Relaxed point defects in Mo2P2O11 (Pnma)

Each is one defect in a periodic cell, named by the atoms that it adds and removes. Nearby atoms may have rearranged, and its site needn't be the most stable one. Unless it was free, the lattice is the bulk crystal's, which may come from another functional.

P in place of one O atom (Mo16O87P17, charge +6, atomic moments summing to 0.9 μB), loosely relaxed in r2SCAN:
120
Lattice="0 6.315 -10.6208 0 -6.315 -10.6208 -12.6814 0 0" pbc="T T T"
O -12.658 -0.288 -18.486
O -6.855 -0.308 -18.424
Mo -6.29 1.57 -18.25
O -11.039 1.844 -17.938
P -0.225 -1.552 -17.658
O -8.401 1.687 -17.357
O -4.33 -1.556 -17.006
O -1.585 -1.529 -17.025
O -1.122 1.577 -16.978
O -9.785 -0.316 -16.674
O -5.676 1.449 -16.71
Mo -9.945 1.68 -16.641
O -11.922 -1.547 -16.371
P -10.352 -1.612 -16.186
Mo -3.176 -1.558 -15.837
P -2 1.601 -15.772
O -2.892 0.356 -15.662
O -2.881 2.817 -15.61
O -6.695 -1.669 -15.376
O -11.392 1.533 -15.217
O -10.119 -1.738 -14.64
O -1.107 1.544 -14.478
O -4.268 -1.543 -14.347
O -1.313 -1.569 -14.051
P -12.291 1.596 -13.996
Mo -6.082 -1.638 -13.847
O -9.201 0.513 -13.849
O -6.056 0.38 -13.667
O -6.18 2.823 -13.606
O -5.944 -3.498 -13.494
P -9.324 -0.899 -13.477
O -12.133 0.303 -13.18
O -12.048 -3.358 -13.133
O -7.988 -1.563 -13.063
O -12.162 2.826 -13.139
P -5.668 1.611 -12.952
Mo -12.662 4.796 -13.017
Mo -0.028 -1.545 -12.938
P -6.022 -4.719 -12.597
O -7.782 4.898 -12.606
O -10.29 -1.341 -12.303
O -10.563 4.847 -12.254
O -7.464 -4.742 -12.013
O -5.237 -1.492 -11.79
O -2.245 -4.687 -11.688
O -4.949 1.604 -11.687
O -5.2 4.7 -11.749
O -2.196 1.441 -11.565
O -5.032 -4.684 -11.464
O -0.742 -1.55 -11.444
O -0.504 4.78 -11.437
O -9.147 2.814 -11.199
O -9.221 -3.43 -10.917
Mo -9.476 4.857 -10.927
O -9.253 -5.863 -10.789
P -8.334 -4.661 -10.687
O -9.423 0.412 -10.622
P -4.479 -1.555 -10.51
P -8.638 1.653 -10.452
P -4.388 4.714 -10.517
Mo -3.323 -4.717 -10.448
O -3.549 -2.798 -10.381
Mo -9.567 -1.608 -10.447
O -3.549 6.019 -10.392
O -3.455 3.529 -10.327
Mo -3.144 1.592 -10.212
O -3.685 -0.321 -10.124
O -7.7 4.727 -9.821
O -12.169 -4.763 -9.749
O -12.067 1.632 -9.717
O -7.383 1.649 -9.713
O -10.47 4.609 -9.626
O -7.48 -4.568 -9.489
O -10.888 -1.726 -9.492
O -5.511 -1.838 -9.367
O -7.985 -1.558 -9.322
O -5.266 4.755 -9.212
O -2.052 -4.838 -9.007
O -1.995 1.656 -8.949
O -4.881 1.726 -8.701
P -6.747 4.758 -8.668
O -4.887 -4.722 -8.631
P -6.729 -1.603 -8.438
Mo -0.357 -4.73 -8.344
O -0.41 -2.838 -8.117
O -0.418 -0.37 -8.145
Mo -12.587 1.547 -8.138
O -12.64 3.547 -7.87
O -6.841 3.526 -7.77
O -6.549 -0.294 -7.721
Mo -6.238 1.665 -7.626
O -6.729 -2.793 -7.511
O -11.124 1.329 -7.252
P -0.323 -1.571 -7.225
O -8.295 1.46 -6.996
O -11.502 -1.609 -6.726
O -4.051 -1.469 -6.405
O -1.127 1.603 -6.38
O -9.822 3.472 -6.217
O -1.275 -1.596 -6.085
O -5.572 1.731 -6.113
Mo -9.465 1.535 -5.708
O -9.699 -0.379 -5.553
O -9.786 -2.817 -5.44
P -10.658 -1.547 -5.389
P -1.945 1.633 -5.144
O -2.883 2.854 -5.068
Mo -3.137 -1.533 -5.026
O -2.769 0.389 -4.869
O -7.002 -1.428 -4.528
O -11.244 1.672 -4.516
O -8.518 1.837 -4.383
O -11.553 -1.476 -4.228
O -1.013 1.833 -3.894
O -4.339 -1.595 -3.774
P -12.213 1.673 -3.373
O -1.442 -1.565 -3.299
Mo -6.385 -1.454 -2.989
O -5.854 0.41 -2.887
O -12.228 0.45 -2.481

Mo in place of one O atom (Mo17O87P16, charge +2), loosely relaxed in r2SCAN:
120
Lattice="0 6.315 -10.6208 0 -6.315 -10.6208 -12.6814 0 0" pbc="T T T"
O -0.367 -0.279 -18.726
O -6.825 -0.352 -18.361
Mo -6.46 1.534 -18.399
P -0.387 -1.546 -17.863
O -11.295 1.807 -17.735
O -11.616 -1.555 -17.262
O -8.335 1.779 -17.153
O -4.265 -1.615 -16.955
O -1.161 1.563 -16.894
O -5.65 1.728 -16.949
O -1.417 -1.517 -16.786
O -9.751 -0.29 -16.275
O -9.741 -2.713 -16.235
Mo -10.089 1.62 -16.163
P -10.653 -1.52 -16.017
Mo -3.222 -1.595 -15.667
P -2.092 1.574 -15.741
O -2.93 2.839 -15.656
O -2.996 0.36 -15.623
O -6.919 -1.617 -15.095
O -11.645 1.374 -15.035
O -9.129 2.422 -14.908
O -11.42 -1.506 -14.758
O -1.309 1.566 -14.358
O -4.292 -1.652 -14.305
O -1.401 -1.651 -13.985
P -12.529 1.509 -13.807
Mo -6.363 -1.601 -13.527
O -5.875 0.315 -13.487
O -5.84 2.759 -13.484
O -6.131 -3.565 -13.402
O -12.144 -3.543 -13.084
Mo -12.617 4.741 -13.084
Mo -0.023 -1.657 -12.956
O -12.278 2.784 -13.048
O -12.405 0.314 -12.901
P -5.858 -4.826 -12.614
O -7.81 -1.448 -12.597
P -5.978 1.527 -12.581
O -7.706 4.582 -12.559
O -10.583 4.683 -12.211
O -10.66 -1.564 -12.138
O -7.476 1.571 -12.081
O -4.507 -4.835 -11.958
O -5.151 4.774 -11.797
O -2.251 1.491 -11.675
O -1.79 -4.723 -11.619
O -5.236 -1.643 -11.633
O -0.561 4.837 -11.545
O -6.879 -4.932 -11.422
O -0.667 -1.765 -11.425
O -5.044 1.528 -11.422
O -8.934 -3.506 -11.285
O -9.101 -5.975 -11.142
Mo -9.428 -1.61 -10.938
O -9.234 0.344 -10.867
O -9.216 2.801 -10.852
Mo -9.498 4.734 -10.873
P -8.285 -4.76 -10.722
P -8.332 1.565 -10.739
P -4.316 4.758 -10.564
Mo -3.006 -4.764 -10.506
O -3.441 -2.876 -10.37
P -4.37 -1.662 -10.437
O -3.362 5.946 -10.438
Mo -3.216 1.532 -10.326
O -3.527 3.491 -10.33
O -3.542 -0.413 -10.196
O -7.611 -1.54 -9.822
O -12.12 1.659 -9.822
O -7.671 4.774 -9.804
O -12.087 -4.67 -9.695
O -7.434 1.568 -9.565
O -10.496 4.868 -9.557
O -10.293 -1.863 -9.541
O -8.011 -4.684 -9.251
O -5.231 4.934 -9.282
O -5.25 -1.822 -9.11
O -2.068 -4.764 -9.006
O -2.073 1.581 -9.04
O -5.212 -4.714 -8.936
O -4.852 1.579 -8.661
P -6.677 4.769 -8.693
P -6.72 -1.549 -8.635
Mo -0.11 -4.673 -8.195
O -0.515 -2.773 -8.153
O -0.336 -0.31 -8.168
Mo -12.654 1.642 -8.245
O -0.456 3.57 -8.164
O -6.729 -0.316 -7.758
O -6.667 3.537 -7.824
Mo -6.287 1.619 -7.705
O -7.036 -2.698 -7.634
P -0.321 -1.533 -7.274
O -11.202 1.697 -7.325
O -8.322 1.675 -6.897
O -11.506 -1.676 -6.788
O -4.067 -1.514 -6.522
O -1.133 1.593 -6.399
O -1.281 -1.508 -6.128
O -5.705 1.608 -6.143
Mo -8.379 -2.792 -5.861
O -9.785 -0.247 -5.758
P -10.486 -1.603 -5.558
Mo -9.465 1.683 -5.594
P -1.961 1.594 -5.177
Mo -3.166 -1.539 -5.13
O -2.851 0.37 -4.989
O -2.857 2.808 -5.004
O -11.316 1.663 -4.585
O -7.192 -1.948 -4.529
O -11.297 -1.74 -4.311
O -8.516 1.6 -4.235
O -4.395 -1.542 -3.894
O -1.051 1.589 -3.89
O -1.351 -1.569 -3.441
P -12.233 1.587 -3.408
Mo -6.344 -1.67 -2.942
O -6.11 0.289 -2.917
O -12.079 0.308 -2.604

Mo in place of one O atom (Mo17O87P16, charge +4), loosely relaxed in r2SCAN:
120
Lattice="0 6.315 -10.6208 0 -6.315 -10.6208 -12.6814 0 0" pbc="T T T"
O -0.367 -0.26 -18.75
O -6.835 -0.405 -18.338
Mo -6.366 1.515 -18.309
P -0.3 -1.556 -17.934
O -11.145 1.623 -17.815
O -8.472 1.572 -17.352
O -11.553 -1.533 -17.32
O -4.106 -1.604 -16.972
O -1.095 1.687 -16.957
O -1.332 -1.546 -16.833
O -5.765 1.539 -16.756
Mo -9.977 1.602 -16.55
O -9.739 -2.772 -16.236
O -9.807 -0.303 -16.15
P -10.649 -1.584 -16.018
P -1.972 1.656 -15.751
Mo -3.015 -1.523 -15.738
O -2.855 0.399 -15.736
O -2.858 2.862 -15.532
O -6.532 -1.818 -15.42
O -11.386 1.606 -15.069
O -11.486 -1.615 -14.806
O -1.116 1.506 -14.446
O -4.172 -1.437 -14.292
O -8.739 1.459 -14.161
O -1.405 -1.489 -14.014
Mo -5.984 -1.768 -13.86
P -12.325 1.586 -13.887
O -5.975 0.392 -13.741
O -5.637 2.86 -13.68
O -5.794 -3.623 -13.568
O -12.285 -3.491 -13.037
Mo -0.009 -1.566 -13.002
O -7.602 -1.298 -13.013
O -12.155 0.347 -13.027
Mo -7.913 0.636 -12.968
O -12.272 2.825 -13.029
Mo -0.022 4.77 -12.965
P -5.802 1.653 -12.788
O -7.762 4.376 -12.615
P -6.092 -4.725 -12.548
O -10.61 4.69 -12.191
O -10.602 -1.677 -12.121
O -7.431 -4.248 -11.899
O -5.207 -1.594 -11.783
O -2.262 -4.766 -11.715
O -5.195 4.72 -11.703
O -4.885 1.499 -11.639
O -2.102 1.521 -11.612
O -5.033 -4.811 -11.483
O -0.631 -1.557 -11.458
O -0.593 4.78 -11.4
O -9.107 0.232 -11.256
Mo -9.494 4.728 -10.889
P -8.367 1.596 -10.829
O -9.361 2.735 -10.827
P -8.386 -4.749 -10.712
O -9.434 -3.633 -10.657
Mo -9.643 -1.712 -10.691
Mo -3.322 -4.776 -10.456
P -4.417 -1.59 -10.526
P -4.381 4.682 -10.474
O -3.57 -2.876 -10.369
O -3.505 -0.408 -10.288
Mo -3.137 1.537 -10.32
O -3.478 3.479 -10.298
O -3.504 5.959 -10.323
O -12.171 -4.657 -9.753
O -7.816 -1.63 -9.782
O -12.067 1.567 -9.786
O -7.698 4.698 -9.79
O -7.506 1.456 -9.642
O -10.474 4.931 -9.57
O -7.597 -4.883 -9.475
O -10.7 -1.413 -9.462
O -5.363 -1.647 -9.279
O -5.262 4.73 -9.176
O -2.096 -4.713 -9.025
O -2.058 1.561 -8.987
O -4.954 -4.79 -8.677
P -6.799 -1.635 -8.651
O -4.962 1.523 -8.737
P -6.747 4.693 -8.635
Mo -0.383 -4.666 -8.362
Mo -12.635 1.61 -8.222
O -0.377 3.574 -8.235
O -0.403 -2.777 -8.121
O -0.407 -0.315 -8.107
O -6.872 -2.882 -7.793
O -6.861 -0.401 -7.783
O -6.822 3.436 -7.787
Mo -6.353 1.522 -7.714
O -11.214 1.614 -7.259
P -0.331 -1.524 -7.21
O -8.4 1.549 -6.88
O -11.538 -1.61 -6.688
O -4.131 -1.583 -6.396
O -1.112 1.725 -6.383
O -5.712 1.514 -6.181
O -1.312 -1.552 -6.092
O -9.796 -2.834 -5.504
O -9.761 -0.362 -5.546
Mo -9.468 1.586 -5.521
P -10.663 -1.562 -5.364
P -1.932 1.622 -5.162
Mo -3.168 -1.497 -5.051
O -2.879 0.444 -5.084
O -2.765 2.9 -4.913
O -6.983 -1.563 -4.51
O -11.258 1.614 -4.399
O -11.536 -1.554 -4.18
O -8.424 1.627 -4.233
O -1.041 1.49 -3.882
O -4.315 -1.389 -3.761
O -1.451 -1.501 -3.303
P -12.261 1.577 -3.29
Mo -6.377 -1.613 -2.965
O -6.284 0.321 -2.688
O -12.173 0.365 -2.378
O -9.025 0.301 -0.614

Mo in place of one O atom (Mo17O87P16, charge +6, atomic moments summing to 1.8 μB), loosely relaxed in r2SCAN:
120
Lattice="0 6.315 -10.6208 0 -6.315 -10.6208 -12.6814 0 0" pbc="T T T"
O -0.389 -0.282 -18.745
O -6.801 -0.314 -18.371
Mo -6.315 1.58 -18.295
P -0.292 -1.531 -17.799
O -8.288 1.58 -17.276
O -11.535 -1.285 -17.215
O -1.353 1.579 -17.079
O -4.126 -1.591 -17.034
O -5.481 1.58 -16.868
O -1.315 -1.496 -16.714
O -9.816 -2.795 -16.29
P -10.609 -1.549 -15.956
O -9.69 -0.328 -15.959
Mo -9.261 1.579 -15.839
Mo -3.189 -1.612 -15.674
P -2.075 1.576 -15.713
O -2.891 0.341 -15.504
O -2.885 2.814 -15.497
O -7.058 -1.417 -15.114
O -11.172 1.578 -14.936
O -11.463 -1.675 -14.737
O -0.944 1.569 -14.652
O -8.182 1.578 -14.596
O -4.349 -1.64 -14.403
O -1.364 -1.656 -13.868
P -12.255 1.577 -13.916
O -6.11 -3.48 -13.637
Mo -6.413 -1.487 -13.587
O -5.819 0.359 -13.498
O -5.826 2.798 -13.494
Mo -12.609 -1.499 -12.956
O -12.274 0.377 -12.981
O -12.28 2.78 -12.986
Mo -12.61 4.657 -12.958
P -6.204 -4.736 -12.853
O -11.986 -3.612 -12.887
P -5.866 1.577 -12.591
O -7.8 -1.527 -12.548
O -7.8 4.691 -12.548
O -10.549 -1.525 -12.185
O -10.55 4.684 -12.187
O -7.615 -4.739 -12.1
O -7.352 1.569 -12.029
O -2.381 -4.736 -11.778
O -5.171 -4.734 -11.702
O -5.23 -1.546 -11.725
O -5.23 4.704 -11.725
O -2.088 1.58 -11.617
O -4.898 1.58 -11.462
Mo -11.22 -4.736 -11.363
O -0.438 -1.77 -11.385
O -0.437 4.926 -11.386
O -9.549 -5.867 -11.016
O -9.548 -3.606 -11.02
O -9.178 0.408 -10.878
O -9.172 2.752 -10.893
P -8.451 -4.737 -10.804
Mo -9.47 -1.426 -10.833
Mo -9.47 4.584 -10.837
Mo -3.612 -4.735 -10.67
P -8.207 1.578 -10.734
P -4.407 -1.519 -10.503
P -4.407 4.678 -10.503
O -3.618 -2.864 -10.424
O -3.62 6.024 -10.423
O -3.431 -0.385 -10.294
Mo -3.108 1.58 -10.312
O -3.43 3.545 -10.295
O -12.232 -4.736 -9.989
O -7.735 -1.668 -9.758
O -7.737 4.826 -9.757
O -12.062 1.577 -9.733
O -7.723 -4.735 -9.553
O -10.501 -1.578 -9.543
O -7.396 1.584 -9.523
O -10.501 4.728 -9.545
O -5.28 -1.571 -9.204
O -5.281 4.727 -9.205
O -2.271 -4.736 -9.099
O -2.009 1.579 -8.975
O -5.045 -4.734 -8.876
P -6.737 -1.588 -8.614
O -4.849 1.581 -8.643
P -6.737 4.747 -8.613
Mo -0.795 -4.737 -8.289
Mo -12.605 1.578 -8.164
O -0.385 -2.878 -8.123
O -0.284 -0.391 -8.04
O -0.28 3.547 -8.038
O -6.811 -0.348 -7.756
O -6.811 3.509 -7.753
O -6.802 -2.84 -7.749
Mo -6.262 1.581 -7.661
P -0.29 -1.627 -7.178
O -11.15 1.576 -7.239
O -8.311 1.579 -6.873
O -11.532 -1.866 -6.597
O -4.123 -1.574 -6.412
O -1.02 1.579 -6.259
O -1.312 -1.665 -6.091
O -5.649 1.579 -6.115
O -9.812 -0.362 -5.663
Mo -9.477 1.579 -5.629
O -9.692 -2.829 -5.335
P -10.609 -1.607 -5.334
Mo -3.187 -1.549 -5.051
P -1.942 1.578 -5.115
O -2.804 0.353 -4.938
O -2.804 2.802 -4.935
O -7.057 -1.738 -4.493
O -11.351 1.579 -4.503
O -8.581 1.582 -4.227
O -11.468 -1.481 -4.118
O -4.349 -1.52 -3.781
O -1.061 1.577 -3.716
P -12.257 1.579 -3.366
O -1.367 -1.497 -3.246
Mo -6.413 -1.669 -2.965
O -6.106 0.324 -3.017
O -11.985 0.455 -2.266

Mo in place of one O atom (Mo17O87P16, charge +3, atomic moments summing to 1 μB), loosely relaxed in r2SCAN:
120
Lattice="0 6.315 -10.6208 0 -6.315 -10.6208 -12.6814 0 0" pbc="T T T"
O -0.723 -0.511 -18.839
Mo -6.674 1.689 -18.354
O -6.861 -0.225 -18.342
O -11.467 1.28 -18.009
P -0.489 -1.71 -17.938
O -11.657 -1.593 -17.43
O -8.849 1.912 -17.412
O -4.18 -1.607 -16.964
O -1.168 1.449 -16.944
O -1.378 -1.728 -16.736
Mo -10.409 1.438 -16.642
O -6.499 2.056 -16.628
O -9.763 -2.743 -16.288
O -9.939 -0.311 -16.211
P -10.782 -1.649 -16.125
Mo -8.211 3.147 -15.937
P -2.057 1.512 -15.757
O -2.973 2.722 -15.701
Mo -3.187 -1.681 -15.638
O -2.873 0.26 -15.504
O -6.913 -1.475 -15.155
O -11.521 1.689 -15.139
O -11.607 -1.624 -14.911
O -8.679 2.226 -14.647
O -1.196 1.7 -14.425
O -4.314 -1.716 -14.314
O -1.446 -1.657 -13.915
P -12.429 1.635 -13.873
Mo -6.371 -1.511 -13.582
O -6.242 -3.513 -13.481
O -5.812 0.373 -13.475
O -5.83 2.803 -13.46
O -12.138 -3.487 -13.051
O -12.243 0.35 -13.133
Mo 0.001 -1.608 -12.985
O -12.185 2.834 -13.012
Mo -12.577 4.807 -13.006
P -5.87 -4.739 -12.703
O -7.818 -1.338 -12.661
P -5.944 1.574 -12.552
O -7.659 4.629 -12.558
O -10.592 -1.5 -12.247
O -4.49 -4.701 -12.085
O -7.447 1.589 -12.065
O -10.56 4.765 -12.125
O -1.75 -4.63 -11.71
O -5.289 -1.618 -11.673
O -5.152 4.754 -11.739
O -2.23 1.57 -11.621
O -6.821 -4.893 -11.453
O -0.532 4.862 -11.469
O -0.554 -1.575 -11.416
O -5.022 1.601 -11.388
O -8.853 -3.418 -11.311
O -9.071 -5.886 -11.124
Mo -9.413 -1.505 -10.988
O -9.263 0.447 -10.874
P -8.233 -4.68 -10.78
O -9.152 2.893 -10.832
Mo -9.455 4.807 -10.814
Mo -3.044 -4.688 -10.702
P -8.309 1.626 -10.729
O -3.36 6.016 -10.563
P -4.422 -1.621 -10.477
P -4.284 4.803 -10.52
O -3.473 -2.83 -10.448
Mo -3.197 1.556 -10.271
O -3.598 -0.377 -10.227
O -3.498 3.551 -10.216
O -12.339 -4.883 -9.881
O -7.619 -1.378 -9.874
O -7.605 4.899 -9.807
O -12.137 1.364 -9.747
O -10.322 -1.809 -9.632
O -7.413 1.618 -9.555
O -10.432 4.957 -9.482
O -7.906 -4.607 -9.296
O -5.289 -1.831 -9.156
O -5.187 5.099 -9.237
O -2.251 -4.736 -9.084
O -2.054 1.424 -8.992
P -6.752 -1.472 -8.668
P -6.642 4.878 -8.667
O -4.824 1.676 -8.633
Mo -0.455 -4.883 -8.437
O -5.17 -4.536 -8.447
Mo -12.609 1.465 -8.156
O -0.505 3.369 -8.191
O -0.433 -2.916 -8.139
O -12.622 -0.5 -7.82
O -6.649 -0.246 -7.787
O -6.652 3.638 -7.818
O -7.147 -2.617 -7.719
Mo -6.275 1.688 -7.702
O -11.137 1.773 -7.32
P -0.142 -1.83 -7.119
O -8.331 1.681 -6.939
O -11.379 -2.304 -6.51
O -3.978 -1.547 -6.51
O -1.091 1.523 -6.357
O -5.732 1.696 -6.129
O -1.164 -1.761 -6.018
O -10.006 -0.275 -6.021
Mo -9.528 1.596 -5.693
P -10.347 -1.642 -5.383
Mo -3.09 -1.631 -5.116
P -1.936 1.536 -5.144
O -2.741 0.263 -4.951
O -2.903 2.702 -5.008
O -11.331 1.676 -4.557
O -7.043 -1.821 -4.501
O -8.617 1.391 -4.316
O -11.132 -1.572 -4.118
O -4.306 -1.589 -3.857
O -1.051 1.637 -3.845
O -1.295 -1.577 -3.378
P -12.23 1.63 -3.369
Mo -6.255 -1.613 -2.882
O -6.044 0.333 -2.946
O -12.094 0.382 -2.516

Mo in place of one O atom (Mo17O87P16, charge +1, atomic moments summing to 0.9 μB), loosely relaxed in r2SCAN:
120
Lattice="0 6.315 -10.6208 0 -6.315 -10.6208 -12.6814 0 0" pbc="T T T"
O -0.444 -0.311 -18.695
Mo -6.499 1.537 -18.365
O -6.827 -0.361 -18.35
P -0.403 -1.549 -17.838
O -11.329 1.852 -17.601
O -11.618 -1.595 -17.259
O -8.413 1.7 -17.251
O -4.222 -1.615 -16.957
O -1.171 1.568 -16.89
O -5.768 1.75 -16.863
O -1.392 -1.553 -16.712
O -9.727 -0.352 -16.282
Mo -10.151 1.539 -16.335
O -9.725 -2.734 -16.225
P -10.655 -1.553 -16.015
P -2.068 1.573 -15.709
Mo -3.204 -1.598 -15.646
O -2.976 0.359 -15.589
O -2.905 2.837 -15.608
O -6.926 -1.592 -15.11
O -11.611 1.204 -15.039
O -9.329 2.491 -14.921
O -11.418 -1.556 -14.752
O -4.3 -1.656 -14.301
O -1.261 1.555 -14.348
O -1.399 -1.657 -13.945
P -12.462 1.463 -13.829
Mo -6.381 -1.578 -13.537
O -5.858 0.31 -13.49
O -5.884 2.737 -13.541
O -6.171 -3.534 -13.41
O -12.127 -3.555 -13.05
O -12.184 2.763 -13.116
Mo -12.566 4.712 -13.107
Mo -0.005 -1.663 -12.931
O -12.399 0.304 -12.86
P -5.885 -4.812 -12.659
O -7.828 -1.414 -12.609
P -5.98 1.541 -12.605
O -7.729 4.64 -12.522
O -10.538 4.685 -12.242
O -10.641 -1.56 -12.138
O -7.479 1.544 -12.092
O -4.526 -4.799 -11.998
O -5.145 4.75 -11.794
O -1.802 -4.727 -11.729
O -2.259 1.498 -11.687
O -5.272 -1.625 -11.63
O -0.477 4.778 -11.551
O -6.885 -4.934 -11.45
O -0.633 -1.784 -11.392
O -5.046 1.562 -11.445
O -8.925 -3.498 -11.297
O -9.11 -5.961 -11.132
Mo -9.417 -1.606 -10.928
O -9.201 2.802 -10.858
Mo -9.479 4.738 -10.887
O -9.232 0.348 -10.844
P -8.281 -4.753 -10.731
P -8.321 1.565 -10.745
Mo -3.033 -4.755 -10.641
P -4.308 4.76 -10.563
O -3.36 5.947 -10.466
O -3.439 -2.853 -10.409
P -4.383 -1.66 -10.448
Mo -3.221 1.534 -10.332
O -3.518 3.496 -10.31
O -3.569 -0.401 -10.207
O -7.606 -1.548 -9.815
O -12.119 1.677 -9.81
O -7.667 4.774 -9.793
O -12.047 -4.665 -9.612
O -7.415 1.576 -9.578
O -10.502 4.857 -9.585
O -10.292 -1.863 -9.537
O -7.988 -4.675 -9.267
O -5.225 4.952 -9.283
O -2.052 -4.742 -9.089
O -5.246 -1.841 -9.11
O -2.069 1.566 -9.054
O -5.218 -4.705 -8.87
O -4.847 1.585 -8.678
P -6.668 4.772 -8.687
P -6.715 -1.564 -8.624
Mo -0.346 -4.657 -8.282
Mo -12.646 1.662 -8.229
O -0.609 -2.711 -8.141
O -0.296 -0.274 -8.113
O -0.5 3.557 -8.132
O -6.706 -0.313 -7.772
O -6.644 3.535 -7.826
Mo -6.274 1.614 -7.705
O -7.03 -2.707 -7.628
O -11.189 1.767 -7.323
P -0.309 -1.524 -7.249
O -8.287 1.693 -6.91
O -11.484 -1.722 -6.809
O -3.981 -1.521 -6.533
O -1.142 1.603 -6.379
O -5.672 1.609 -6.151
O -1.223 -1.468 -6.061
O -9.866 -0.169 -5.847
Mo -8.352 -2.905 -5.737
P -10.468 -1.557 -5.582
Mo -9.444 1.683 -5.61
Mo -3.136 -1.539 -5.106
P -1.953 1.596 -5.147
O -2.859 2.803 -4.958
O -2.84 0.373 -4.943
O -11.303 1.687 -4.57
O -7.275 -1.89 -4.534
O -11.275 -1.678 -4.329
O -8.517 1.563 -4.236
O -4.399 -1.542 -3.908
O -1.03 1.597 -3.871
O -1.332 -1.595 -3.421
P -12.21 1.587 -3.392
O -6.111 0.333 -2.97
Mo -6.362 -1.658 -2.897
O -12.063 0.301 -2.599

Mo in place of one O atom (Mo17O87P16, charge +5, atomic moments summing to 2.8 μB), loosely relaxed in r2SCAN:
120
Lattice="0 6.315 -10.6208 0 -6.315 -10.6208 -12.6814 0 0" pbc="T T T"
O -0.376 -0.295 -18.801
O -6.798 -0.325 -18.338
Mo -6.307 1.579 -18.258
P -0.282 -1.53 -17.844
O -11.546 -1.26 -17.223
O -8.298 1.578 -17.245
O -4.172 -1.559 -17.09
O -1.132 1.579 -17.075
O -1.329 -1.524 -16.787
O -5.503 1.58 -16.808
O -9.848 -2.795 -16.303
P -10.627 -1.543 -15.959
O -9.694 -0.335 -15.957
Mo -9.288 1.579 -15.828
P -1.987 1.577 -15.811
Mo -3.205 -1.589 -15.75
O -2.841 0.35 -15.651
O -2.83 2.809 -15.64
O -7.042 -1.473 -15.092
O -11.221 1.579 -15.003
O -11.477 -1.664 -14.742
O -8.245 1.58 -14.554
O -0.998 1.566 -14.596
O -4.33 -1.6 -14.446
O -1.384 -1.616 -13.916
P -12.268 1.577 -13.937
O -6.055 -3.489 -13.551
Mo -6.4 -1.511 -13.56
O -5.835 0.355 -13.488
O -5.839 2.803 -13.483
Mo -12.652 -1.501 -12.967
O -12.235 0.373 -13.007
O -12.246 2.785 -13.012
Mo -12.655 4.66 -12.969
O -12.121 -3.588 -12.931
P -6.127 -4.737 -12.737
P -5.87 1.577 -12.586
O -7.792 -1.528 -12.533
O -7.793 4.692 -12.533
O -10.589 -1.588 -12.133
O -10.593 4.746 -12.133
O -7.544 -4.741 -12.003
O -7.34 1.57 -11.997
O -2.297 -4.737 -11.736
O -5.194 -1.552 -11.718
O -5.194 4.713 -11.718
O -5.086 -4.736 -11.61
O -2.09 1.579 -11.623
O -4.887 1.578 -11.468
Mo -11.193 -4.736 -11.424
O -0.527 -1.697 -11.404
O -0.531 4.853 -11.406
O -9.479 -5.878 -10.934
O -9.478 -3.597 -10.937
O -9.188 0.395 -10.919
O -9.184 2.763 -10.931
Mo -9.484 -1.45 -10.804
Mo -9.485 4.606 -10.806
P -8.413 -4.738 -10.718
P -8.24 1.578 -10.733
Mo -3.479 -4.736 -10.585
P -4.384 -1.536 -10.487
P -4.385 4.694 -10.486
O -3.564 -2.853 -10.389
O -3.564 6.011 -10.385
O -3.435 -0.38 -10.266
Mo -3.106 1.579 -10.313
O -3.435 3.538 -10.267
O -12.303 -4.736 -9.974
O -7.735 -1.661 -9.739
O -12.038 1.581 -9.749
O -7.737 4.817 -9.737
O -7.686 -4.736 -9.465
O -10.494 -1.532 -9.491
O -7.474 1.584 -9.488
O -10.493 4.68 -9.492
O -5.278 -1.599 -9.202
O -5.28 4.754 -9.203
O -2.278 -4.734 -9.013
O -1.989 1.579 -8.987
O -5.026 -4.735 -8.81
O -4.869 1.579 -8.664
P -6.731 -1.597 -8.601
P -6.732 4.754 -8.6
Mo -0.66 -4.736 -8.39
O -0.372 -2.863 -8.179
Mo -12.588 1.579 -8.181
O -0.233 -0.389 -8.086
O -0.23 3.547 -8.081
O -6.794 -0.346 -7.755
O -6.793 3.505 -7.751
O -6.8 -2.832 -7.716
Mo -6.266 1.579 -7.66
O -11.135 1.576 -7.25
P -0.281 -1.626 -7.225
O -8.295 1.579 -6.777
O -11.543 -1.888 -6.604
O -4.169 -1.604 -6.465
O -1.036 1.577 -6.308
O -1.328 -1.632 -6.167
O -5.629 1.578 -6.124
O -9.843 -0.362 -5.676
Mo -9.525 1.58 -5.593
O -9.696 -2.823 -5.339
P -10.627 -1.613 -5.338
P -1.994 1.579 -5.188
Mo -3.202 -1.569 -5.124
O -2.859 0.35 -5.041
O -2.857 2.809 -5.042
O -7.041 -1.685 -4.47
O -11.437 1.578 -4.515
O -11.478 -1.495 -4.122
O -8.704 1.583 -4.141
O -4.329 -1.558 -3.823
O -1.154 1.58 -3.774
P -12.356 1.579 -3.378
O -1.386 -1.534 -3.298
Mo -6.4 -1.645 -2.938
O -6.051 0.332 -2.933
O -12.122 0.431 -2.31
